Relaxed point defects in Ti3AlN (Pm-3m)

Each is one defect in a periodic cell, named by the atoms that it adds and removes. Nearby atoms may have rearranged, and its site needn't be the most stable one. Unless it was free, the lattice is the bulk crystal's, which may come from another functional.

One interstitial He atom (Al10HeN10Ti30, net moment 2.1 μB), relaxed in r2SCAN with the lattice free:
51
Lattice="8.4593 -4.0659 0.0151 4.24 8.1527 0.0172 4.2507 0.0119 8.1426" pbc="T T T"
Ti 6.336 2.002 0.045
Ti 2.085 2.612 0.043
Al 12.545 3.97 0.049
Ti 6.315 6.084 0.038
He 2.103 0.853 0.052
Ti 10.533 1.82 0.056
Al 4.284 4.116 0.062
Al 8.423 4.063 0.057
Ti 2.081 0.008 1.909
N 10.568 -2.004 2.037
Ti 4.228 2.002 2.04
Ti 10.53 4.073 1.956
Ti 8.467 6.167 2.03
N 6.34 -2.054 2.051
Ti 8.447 -1.999 2.056
Ti 6.365 -0.008 2.117
N 6.331 2.043 2.089
Ti 8.436 2.025 2.13
N 10.55 2.036 2.082
Ti 12.678 2.083 2.118
N 6.345 6.134 2.071
Ti 6.338 4.087 2.173
Ti 10.586 0.026 2.325
Ti 10.562 -2.238 4.087
Al 4.24 -0.008 4.095
Al 8.441 -0.005 4.135
Al 12.694 0.008 4.108
Ti 6.33 1.947 4.131
Ti 10.568 2.211 4.116
Al 8.454 4.098 4.103
Al 12.674 4.103 4.099
Ti 10.573 6.058 4.104
Ti 6.352 6.304 4.105
Ti 6.3 4.116 5.927
Ti 10.59 0.001 5.983
N 10.584 -2.049 6.109
Ti 6.361 -0.004 6.147
Ti 4.239 2.027 6.114
N 10.561 2.035 6.146
Ti 12.672 2.117 6.102
Ti 8.459 6.105 6.142
N 10.584 6.12 6.144
Ti 8.467 -2.063 6.181
N 6.34 2.064 6.206
Ti 8.45 2.102 6.161
N 14.792 2.052 6.16
Ti 10.58 4.084 6.193
Ti 14.804 4.073 6.313
Ti 10.641 -1.923 8.151
Al 8.624 -0.063 8.151
Al 12.617 0.072 8.157
